Relaxed structures: Fm-3m MgO(100) on R-3m Bi2Te2Se(0001)

9 cells of MgO(100) on 5 of Bi2Te2Se(0001), with [001] along [1-210]; the film is strained by +2.9% and −1.0% in the plane and −0.2% along its normal. The learned potential PET-MAD placed the film on the substrate, for up to three pairs of terminations. DFT then relaxed up to 6 Å on each side of the interface, with the rest of the substrate held and the rest of the film rigid, and the same atoms of each slab alone.

The interface (30 Bi, 81 Mg, 81 O, 15 Se and 30 Te atoms), relaxed in r2SCAN+rVV10:
237
Lattice="4.3063 0 0 -2.1532 18.6469 0 0 0 61.44" pbc="T T F"
Te 0.008 0.005 6.881
Te 2.162 3.734 6.881
Te 0.008 7.463 6.881
Te 2.162 11.193 6.881
Te 0.008 14.922 6.881
Bi 2.159 1.248 8.636
Bi 0.006 4.977 8.636
Bi 2.16 8.707 8.636
Bi 0.006 12.436 8.636
Bi 2.159 16.166 8.636
Se 0.005 2.49 10.486
Se 2.158 6.219 10.486
Se 0.005 9.948 10.486
Se 2.158 13.678 10.486
Se 0.005 17.407 10.486
Bi 0 0 12.323
Bi 2.153 3.729 12.323
Bi 0 7.459 12.323
Bi 2.153 11.188 12.323
Bi 0 14.918 12.323
Te 2.153 1.243 14.082
Te 0 4.973 14.082
Te 2.153 8.702 14.082
Te 0 12.431 14.082
Te 2.153 16.161 14.082
Te 0 2.486 17.186
Te 2.153 6.216 17.186
Te 0 9.945 17.186
Te 2.153 13.674 17.186
Te 0 17.404 17.186
Bi 0 0 18.945
Bi 2.153 3.729 18.945
Bi 0 7.459 18.945
Bi 2.153 11.188 18.945
Bi 0 14.918 18.945
Se 2.153 1.243 20.791
Se 0 4.973 20.791
Se 2.153 8.702 20.791
Se 0 12.431 20.791
Se 2.153 16.161 20.791
Bi 0 2.486 22.638
Bi 2.153 6.216 22.638
Bi 0 9.945 22.638
Bi 2.153 13.674 22.638
Bi 0 17.404 22.638
Te 0 0 24.397
Te 2.153 3.729 24.397
Te 0 7.459 24.397
Te 2.153 11.188 24.397
Te 0 14.918 24.397
Te 2.153 1.243 27.501
Te 0 4.973 27.501
Te 2.153 8.702 27.501
Te 0 12.431 27.501
Te 2.153 16.161 27.501
Bi 0 2.486 29.26
Bi 2.153 6.216 29.26
Bi 0 9.945 29.26
Bi 2.153 13.674 29.26
Bi 0 17.404 29.26
Se 0.021 0.003 31.094
Se 2.141 3.735 31.096
Se 0 7.46 31.091
Se 2.167 11.193 31.09
Se -0.019 14.921 31.094
Bi 2.132 1.243 32.938
Bi 0.011 4.973 32.939
Bi 2.162 8.699 32.934
Bi -0.02 12.429 32.932
Bi 2.183 16.156 32.939
Te 0.016 2.491 34.694
Te 2.145 6.224 34.694
Te 0.004 9.946 34.686
Te 2.16 13.673 34.691
Te -0.008 17.407 34.691
O 1.159 1.018 37.872
Mg 3.31 1.018 37.916
Mg 1.158 3.09 37.914
O 3.302 3.093 37.88
O 1.152 5.159 37.876
Mg 3.311 5.162 37.916
Mg 1.156 7.234 37.914
O 3.316 7.235 37.874
Mg -0.998 9.306 37.911
O 1.164 9.304 37.878
O -1 11.38 37.872
Mg 1.156 11.378 37.918
Mg -0.995 13.45 37.913
O 1.148 13.449 37.883
O -0.996 15.52 37.87
Mg 1.157 15.522 37.917
Mg -0.998 17.593 37.91
O 1.166 17.594 37.879
Mg 1.157 1.018 39.985
O 3.311 1.019 39.988
O 1.155 3.089 39.989
Mg 3.309 3.091 39.988
Mg 1.156 5.161 39.987
O 3.309 5.163 39.989
O 1.158 7.233 39.987
Mg 3.311 7.235 39.986
O -0.995 9.306 39.987
Mg 1.158 9.305 39.987
Mg -0.997 11.378 39.986
O 1.156 11.377 39.989
O -0.999 13.45 39.989
Mg 1.155 13.45 39.989
Mg -0.996 15.522 39.985
O 1.157 15.522 39.988
O -0.994 17.593 39.987
Mg 1.158 17.593 39.987
O 1.157 1.018 42.075
Mg 3.31 1.018 42.08
Mg 1.157 3.09 42.08
O 3.31 3.09 42.075
O 1.157 5.162 42.075
Mg 3.31 5.162 42.08
Mg 1.157 7.234 42.08
O 3.311 7.234 42.075
Mg -0.996 9.306 42.08
O 1.157 9.306 42.075
O -0.996 11.378 42.075
Mg 1.157 11.377 42.08
Mg -0.997 13.45 42.08
O 1.156 13.45 42.075
O -0.996 15.522 42.075
Mg 1.157 15.522 42.08
Mg -0.996 17.593 42.079
O 1.158 17.593 42.075
Mg 1.157 1.018 44.168
O 3.31 1.018 44.168
O 1.157 3.09 44.168
Mg 3.31 3.09 44.168
Mg 1.157 5.162 44.168
O 3.31 5.162 44.168
O 1.157 7.234 44.168
Mg 3.31 7.234 44.168
O -0.996 9.306 44.168
Mg 1.157 9.306 44.168
Mg -0.996 11.378 44.168
O 1.157 11.378 44.168
O -0.996 13.449 44.168
Mg 1.157 13.449 44.168
Mg -0.996 15.521 44.168
O 1.157 15.521 44.168
O -0.996 17.593 44.168
Mg 1.157 17.593 44.168
O 1.157 1.018 46.255
Mg 3.31 1.018 46.255
Mg 1.157 3.09 46.255
O 3.31 3.09 46.255
O 1.157 5.162 46.255
Mg 3.31 5.162 46.255
Mg 1.157 7.234 46.255
O 3.31 7.234 46.255
Mg -0.996 9.306 46.255
O 1.157 9.306 46.255
O -0.996 11.378 46.255
Mg 1.157 11.378 46.255
Mg -0.996 13.449 46.255
O 1.157 13.449 46.255
O -0.996 15.521 46.255
Mg 1.157 15.521 46.255
Mg -0.996 17.593 46.255
O 1.157 17.593 46.255
Mg 1.157 1.018 48.342
O 3.31 1.018 48.342
O 1.157 3.09 48.342
Mg 3.31 3.09 48.342
Mg 1.157 5.162 48.342
O 3.31 5.162 48.342
O 1.157 7.234 48.342
Mg 3.31 7.234 48.342
O -0.996 9.306 48.342
Mg 1.157 9.306 48.342
Mg -0.996 11.378 48.342
O 1.157 11.378 48.342
O -0.996 13.449 48.342
Mg 1.157 13.449 48.342
Mg -0.996 15.521 48.342
O 1.157 15.521 48.342
O -0.996 17.593 48.342
Mg 1.157 17.593 48.342
O 1.156 1.017 50.415
Mg 3.307 1.016 50.431
Mg 1.154 3.088 50.431
O 3.309 3.089 50.415
O 1.156 5.16 50.415
Mg 3.307 5.16 50.431
Mg 1.154 7.232 50.431
O 3.309 7.232 50.415
Mg -0.999 9.304 50.431
O 1.156 9.304 50.415
O -0.998 11.376 50.415
Mg 1.154 11.376 50.431
Mg -0.999 13.448 50.431
O 1.156 13.448 50.415
O -0.998 15.52 50.415
Mg 1.154 15.52 50.431
Mg -0.999 17.591 50.431
O 1.156 17.592 50.415
Mg 1.158 1.015 52.517
O 3.308 1.016 52.499
O 1.155 3.088 52.499
Mg 3.311 3.087 52.517
Mg 1.158 5.159 52.517
O 3.308 5.16 52.499
O 1.155 7.232 52.499
Mg 3.311 7.231 52.517
O -0.998 9.303 52.499
Mg 1.158 9.303 52.517
Mg -0.995 11.375 52.517
O 1.155 11.375 52.499
O -0.998 13.447 52.499
Mg 1.158 13.447 52.517
Mg -0.995 15.518 52.517
O 1.155 15.519 52.499
O -0.998 17.591 52.499
Mg 1.158 17.59 52.517
O 1.156 1.015 54.614
Mg 3.31 1.015 54.595
Mg 1.157 3.087 54.595
O 3.309 3.087 54.614
O 1.156 5.159 54.614
Mg 3.31 5.158 54.595
Mg 1.157 7.23 54.595
O 3.309 7.231 54.614
Mg -0.996 9.302 54.595
O 1.156 9.303 54.614
O -0.997 11.375 54.614
Mg 1.157 11.374 54.595
Mg -0.996 13.446 54.595
O 1.156 13.447 54.614
O -0.997 15.518 54.614
Mg 1.157 15.518 54.595
Mg -0.996 17.59 54.595
O 1.156 17.59 54.614

The strained slab of Fm-3m MgO(100) alone (81 Mg and 81 O atoms), relaxed in r2SCAN+rVV10:
162
Lattice="4.3063 0 0 -2.1532 18.6469 0 0 0 30.24" pbc="T T F"
O 1.16 1.019 6.739
O 3.313 3.091 6.739
O 1.16 5.163 6.739
O 3.313 7.235 6.739
O 1.16 9.307 6.739
O -0.993 11.379 6.739
O 1.16 13.451 6.739
O -0.993 15.523 6.739
O 1.16 17.594 6.739
Mg 3.313 1.019 6.78
Mg 1.16 3.091 6.78
Mg 3.313 5.163 6.78
Mg 1.16 7.235 6.78
Mg -0.993 9.307 6.78
Mg 1.16 11.379 6.78
Mg -0.993 13.451 6.78
Mg 1.16 15.523 6.78
Mg -0.993 17.594 6.78
Mg 1.16 1.019 8.848
Mg 3.313 3.091 8.848
Mg 1.16 5.163 8.848
Mg 3.313 7.235 8.848
Mg 1.16 9.307 8.848
Mg -0.993 11.379 8.848
Mg 1.16 13.451 8.848
Mg -0.993 15.523 8.848
Mg 1.16 17.594 8.848
O 3.313 1.019 8.856
O 1.16 3.091 8.856
O 3.313 5.163 8.856
O 1.16 7.235 8.856
O -0.993 9.307 8.856
O 1.16 11.379 8.856
O -0.993 13.451 8.856
O 1.16 15.523 8.856
O -0.993 17.594 8.856
O 1.16 1.02 10.943
Mg 3.313 1.02 10.944
Mg 1.16 3.091 10.944
O 3.313 3.091 10.943
O 1.16 5.163 10.943
Mg 3.313 5.163 10.944
Mg 1.16 7.235 10.944
O 3.313 7.235 10.943
Mg -0.993 9.307 10.944
O 1.16 9.307 10.943
O -0.993 11.379 10.943
Mg 1.16 11.379 10.944
Mg -0.993 13.451 10.944
O 1.16 13.451 10.943
O -0.993 15.523 10.943
Mg 1.16 15.523 10.944
Mg -0.993 17.595 10.944
O 1.16 17.595 10.943
Mg 1.16 1.02 13.033
O 3.313 1.02 13.033
O 1.16 3.092 13.033
Mg 3.314 3.092 13.033
Mg 1.16 5.163 13.033
O 3.313 5.163 13.033
O 1.16 7.235 13.033
Mg 3.313 7.235 13.033
O -0.993 9.307 13.033
Mg 1.16 9.307 13.033
Mg -0.993 11.379 13.033
O 1.16 11.379 13.033
O -0.993 13.451 13.033
Mg 1.16 13.451 13.033
Mg -0.993 15.523 13.033
O 1.16 15.523 13.033
O -0.993 17.595 13.033
Mg 1.16 17.595 13.033
O 1.16 1.02 15.12
Mg 3.313 1.02 15.12
Mg 1.16 3.092 15.12
O 3.314 3.092 15.12
O 1.16 5.163 15.12
Mg 3.313 5.163 15.12
Mg 1.16 7.235 15.12
O 3.313 7.235 15.12
Mg -0.993 9.307 15.12
O 1.16 9.307 15.12
O -0.993 11.379 15.12
Mg 1.16 11.379 15.12
Mg -0.993 13.451 15.12
O 1.16 13.451 15.12
O -0.993 15.523 15.12
Mg 1.16 15.523 15.12
Mg -0.993 17.595 15.12
O 1.16 17.595 15.12
Mg 1.16 1.02 17.207
O 3.313 1.02 17.207
O 1.16 3.092 17.207
Mg 3.314 3.092 17.207
Mg 1.16 5.163 17.207
O 3.313 5.163 17.207
O 1.16 7.235 17.207
Mg 3.313 7.235 17.207
O -0.993 9.307 17.207
Mg 1.16 9.307 17.207
Mg -0.993 11.379 17.207
O 1.16 11.379 17.207
O -0.993 13.451 17.207
Mg 1.16 13.451 17.207
Mg -0.993 15.523 17.207
O 1.16 15.523 17.207
O -0.993 17.595 17.207
Mg 1.16 17.595 17.207
O 1.159 1.018 19.28
Mg 3.311 1.018 19.297
Mg 1.157 3.09 19.297
O 3.312 3.09 19.28
O 1.159 5.162 19.28
Mg 3.311 5.162 19.297
Mg 1.157 7.234 19.297
O 3.312 7.234 19.28
Mg -0.996 9.305 19.297
O 1.159 9.306 19.28
O -0.994 11.378 19.28
Mg 1.158 11.377 19.297
Mg -0.996 13.449 19.297
O 1.159 13.449 19.28
O -0.994 15.521 19.28
Mg 1.157 15.521 19.297
Mg -0.996 17.593 19.297
O 1.159 17.593 19.28
Mg 1.161 1.017 21.382
O 3.311 1.017 21.364
O 1.158 3.089 21.364
Mg 3.314 3.089 21.382
Mg 1.161 5.16 21.382
O 3.311 5.161 21.364
O 1.158 7.233 21.364
Mg 3.314 7.232 21.382
O -0.995 9.305 21.364
Mg 1.161 9.304 21.382
Mg -0.992 11.376 21.382
O 1.158 11.377 21.364
O -0.995 13.449 21.364
Mg 1.161 13.448 21.382
Mg -0.992 15.52 21.382
O 1.158 15.521 21.364
O -0.995 17.592 21.364
Mg 1.161 17.592 21.382
O 1.159 1.017 23.48
Mg 3.313 1.016 23.46
Mg 1.16 3.088 23.46
O 3.313 3.089 23.48
O 1.159 5.161 23.48
Mg 3.313 5.16 23.46
Mg 1.16 7.232 23.46
O 3.313 7.232 23.48
Mg -0.993 9.304 23.46
O 1.159 9.304 23.48
O -0.994 11.376 23.48
Mg 1.16 11.376 23.46
Mg -0.993 13.447 23.46
O 1.159 13.448 23.48
O -0.994 15.52 23.48
Mg 1.16 15.519 23.46
Mg -0.993 17.591 23.46
O 1.159 17.592 23.48
